Relaxed crystal structures

V2Te3 (C2/m), relaxed in r2SCAN+rVV10:
{"group": "C2/m", "cell": {"a": 13.893, "b": 4.119, "c": 10.278, "beta": 123.82}, "sites": [["V", "4i", 0.125, 0, 0.3443], ["V", "4i", 0.249, 0, 0.1563], ["Te", "4i", 0.1147, 0, 0.8311], ["Te", "4i", 0.3677, 0, 0.476], ["Te", "4i", 0.3889, 0, 0.852]]}

V2Te3 (C2/m), no spin, relaxed in r2SCAN+rVV10:
{"group": "C2/m", "cell": {"a": 15.619, "b": 3.555, "c": 9.868, "beta": 118.29}, "sites": [["V", "4i", 0.1887, 0, 0.3998], ["V", "4i", 0.2537, 0, 0.1322], ["Te", "4i", 0.1143, 0, 0.8445], ["Te", "4i", 0.3706, 0, 0.4604], ["Te", "4i", 0.3701, 0, 0.8339]]}

Ti2Te3 (C2/m), relaxed in r2SCAN+rVV10:
{"group": "C2/m", "cell": {"a": 14.569, "b": 3.876, "c": 10.601, "beta": 122.91}, "sites": [["Ti", "4i", 0.1452, 0, 0.3588], ["Ti", "4i", 0.2519, 0, 0.1375], ["Te", "4i", 0.1, 0, 0.829], ["Te", "4i", 0.3651, 0, 0.4638], ["Te", "4i", 0.3802, 0, 0.8463]]}

Ti2Te3 (Pbcn), relaxed in r2SCAN+rVV10:
{"group": "Pbcn", "cell": {"a": 10.379, "b": 6.995, "c": 7.043}, "sites": [["Ti", "8d", 0.0792, 0.2777, 0.0675], ["Te", "8d", 0.177, 0.3842, 0.4236], ["Te", "4c", 0, 0.9377, 0.25]]}

Co2Te3 (R-3), relaxed in r2SCAN+rVV10:
{"group": "R-3", "cell": {"a": 6.66, "c": 16.199}, "sites": [["Co", "3a", 0, 0, 0], ["Co", "3b", 0, 0, 0.5], ["Co", "6c", 0, 0, 0.3327], ["Te", "18f", 0.3338, 0.0038, 0.2549]]}

Co2Te3 (P63/mcm), relaxed in r2SCAN+rVV10:
{"group": "P6_3/mcm", "cell": {"a": 6.637, "c": 5.365}, "sites": [["Co", "4d", "1/3", "2/3", 0], ["Te", "6g", 0.3266, 0, 0.25]]}

Fe2Te3 (C2/m), relaxed in r2SCAN+rVV10:
{"group": "C2/m", "cell": {"a": 12.98, "b": 4.136, "c": 9.903, "beta": 119.49}, "sites": [["Fe", "4i", 0.1285, 0, 0.3273], ["Fe", "4i", 0.2431, 0, 0.1704], ["Te", "4i", 0.1198, 0, 0.8432], ["Te", "4i", 0.3669, 0, 0.4833], ["Te", "4i", 0.388, 0, 0.8457]]}

Co2Te3 (C2/m), relaxed in r2SCAN+rVV10:
{"group": "C2/m", "cell": {"a": 6.446, "b": 11.081, "c": 6.483, "beta": 108.17}, "sites": [["Co", "2b", 0, 0.5, 0], ["Co", "2c", 0, 0, 0.5], ["Co", "4h", 0, 0.668, 0.5], ["Te", "4i", 0.2733, 0, 0.2811], ["Te", "8j", 0.2554, 0.3385, 0.2709]]}

Co2Te3 (C2/m), relaxed in r2SCAN+rVV10:
{"group": "C2/m", "cell": {"a": 19.882, "b": 3.847, "c": 8.481, "beta": 140.65}, "sites": [["Co", "2a", 0, 0, 0], ["Co", "2d", 0, 0.5, 0.5], ["Co", "4i", 0.1697, 0, 0.5015], ["Te", "4i", 0.1998, 0, 0.2589], ["Te", "4i", 0.5328, 0, 0.2654], ["Te", "4i", 0.8651, 0, 0.2605]]}

Co2Te3 (P-31c), relaxed in r2SCAN+rVV10:
{"group": "P-31c", "cell": {"a": 6.655, "c": 10.812}, "sites": [["Co", "2b", 0, 0, 0], ["Co", "2c", "1/3", "2/3", 0.25], ["Co", "4f", "1/3", "2/3", 0.9992], ["Te", "12i", 0.3328, 0.0033, 0.3822]]}

Co2Te3 (R-3), relaxed in PBEsol:
{"group": "R-3", "cell": {"a": 6.572, "c": 15.773}, "sites": [["Co", "3a", 0, 0, 0], ["Co", "3b", 0, 0, 0.5], ["Co", "6c", 0, 0, 0.3303], ["Te", "18f", 0.3351, 0.0023, 0.2526]]}
